Relaxed surfaces of CdAg3Pd4 (I4/mmm)

Miller indices refer to the conventional cell with roughly a = 5.8 Å, c = 7.6 Å. A slab's termination, or an adsorbate's site, needn't be the most stable one. Unless it was free, the lattice is the bulk crystal's, which may come from another functional.

A (101) slab (9 Ag, 3 Cd and 12 Pd atoms), relaxed in PBEsol with the first 8 atoms held:
24
Lattice="5.5659 0 0 2.5743 4.9348 0 0 0 25.8737" pbc="T T F"
Ag 0.417 0.253 11.789
Pd 3.2 0.253 11.789
Pd 1.704 2.72 11.789
Ag 4.487 2.72 11.789
Ag 1.913 1.16 14.084
Pd 4.696 1.16 14.084
Pd 3.2 3.627 14.084
Cd 5.983 3.627 14.084
Ag 1.554 0.942 7.164
Ag 5.643 3.421 7.201
Pd 4.352 0.961 7.266
Pd 2.865 3.414 7.266
Cd 3.022 1.832 9.501
Pd 5.818 1.833 9.493
Pd 4.316 4.31 9.493
Ag 7.094 4.301 9.508
Ag 3.382 2.05 16.36
Pd 6.158 2.039 16.384
Pd 4.656 4.516 16.384
Ag 7.454 4.519 16.366
Pd 3.544 0.457 18.608
Pd 2.044 2.931 18.608
Cd 0.771 0.468 18.739
Ag 4.833 2.93 18.682

A (110) slab (9 Ag, 3 Cd and 12 Pd atoms), relaxed in PBEsol with the first 8 atoms held:
24
Lattice="5.5659 0 0 -0.4173 5.5502 0 0 0 24.6014" pbc="T T F"
Cd 0 0 11.281
Pd 2.783 0 11.281
Pd -0.209 2.775 11.281
Ag 2.574 2.775 11.281
Pd 1.287 1.388 13.321
Ag 4.07 1.388 13.321
Ag 1.078 4.163 13.321
Pd 3.861 4.163 13.321
Cd 2.574 2.775 7.109
Ag 0 0 7.195
Pd 2.783 0 7.28
Pd -0.209 2.775 7.28
Pd 1.293 1.394 9.225
Ag 4.068 1.389 9.244
Ag 1.081 4.161 9.244
Pd 3.856 4.156 9.225
Cd 2.574 2.775 15.341
Ag 0 0 15.371
Pd 2.783 0 15.379
Pd -0.209 2.775 15.379
Pd 1.341 1.445 17.32
Pd 3.808 4.105 17.32
Ag 4.123 1.339 17.435
Ag 1.026 4.212 17.435

A (112) slab (12 Ag, 4 Cd and 16 Pd atoms), relaxed in PBEsol:
32
Lattice="5.5659 0 0 0 8.1611 0 0 0 25.5005" pbc="T T F"
Ag 4.629 2.068 7.277
Pd 1.868 2.032 7.378
Cd 0.497 8.115 8.514
Pd 3.305 0.038 8.64
Ag 0.51 4.098 8.585
Pd 3.305 4.057 8.657
Ag 1.955 6.13 9.883
Pd 4.735 6.129 9.897
Ag 1.961 2.036 10.045
Pd 4.761 2.033 10.001
Pd 0.646 8.14 11.345
Pd 0.653 4.105 11.356
Cd 3.44 4.09 11.379
Ag 3.433 8.143 11.381
Pd 2.108 6.116 12.714
Ag 4.885 6.12 12.738
Pd 2.136 2.036 12.786
Ag 4.925 2.039 12.763
Cd 0.804 0.01 14.121
Pd 3.59 0.024 14.145
Ag 0.81 4.062 14.119
Pd 3.597 4.06 14.156
Ag 2.282 6.117 15.456
Pd 5.048 6.113 15.5
Ag 2.289 2.05 15.618
Pd 5.075 2.048 15.603
Pd 0.938 8.137 16.843
Ag 3.733 0.017 16.915
Pd 0.938 4.119 16.86
Cd 3.746 4.034 16.986
Pd 2.376 6.113 18.123
Ag 5.18 6.148 18.223

A (213) slab (18 Ag, 6 Cd and 24 Pd atoms), relaxed in PBEsol with the first 16 atoms held:
48
Lattice="5.5659 0 0 -2.5743 12.5523 0 0 0 24.3237" pbc="T T F"
Pd 0.626 1.841 10.809
Ag 3.409 1.841 10.809
Ag -0.661 8.117 10.809
Pd 2.122 8.117 10.809
Ag -0.661 4.137 11.711
Pd 2.122 4.137 11.711
Pd -1.948 10.413 11.711
Cd 0.835 10.413 11.711
Pd 2.122 0.158 12.613
Ag 4.905 0.158 12.613
Ag 0.835 6.434 12.613
Pd 3.618 6.434 12.613
Cd 0.835 2.454 13.515
Pd 3.618 2.454 13.515
Pd -0.453 8.73 13.515
Ag 2.33 8.73 13.515
Ag 0.558 5.212 7.273
Ag 2.008 11.444 7.254
Pd -0.751 11.504 7.337
Pd 3.368 5.231 7.357
Cd 0.478 1.23 8.025
Pd 3.287 1.169 8.146
Ag 1.983 7.526 8.059
Pd -0.779 7.471 8.154
Ag 1.961 3.466 8.947
Pd 4.748 3.465 8.96
Pd 0.653 9.759 8.979
Ag 3.442 9.759 8.968
Pd 0.674 5.806 9.913
Cd 3.443 5.811 9.937
Ag -0.64 12.086 9.941
Pd 2.154 12.079 9.913
Pd -0.491 4.776 14.412
Ag 2.3 4.769 14.381
Ag -1.759 11.044 14.381
Pd 1.015 11.049 14.417
Ag 2.314 0.805 15.373
Pd 5.089 0.803 15.363
Pd 0.998 7.086 15.365
Cd 3.786 7.091 15.394
Pd 0.963 3.094 16.159
Ag 3.759 3.066 16.228
Ag -0.293 9.363 16.238
Pd 2.464 9.403 16.172
Pd 2.407 5.339 16.983
Pd -1.623 11.631 17.004
Ag -0.346 5.333 17.081
Cd 1.19 11.667 17.123
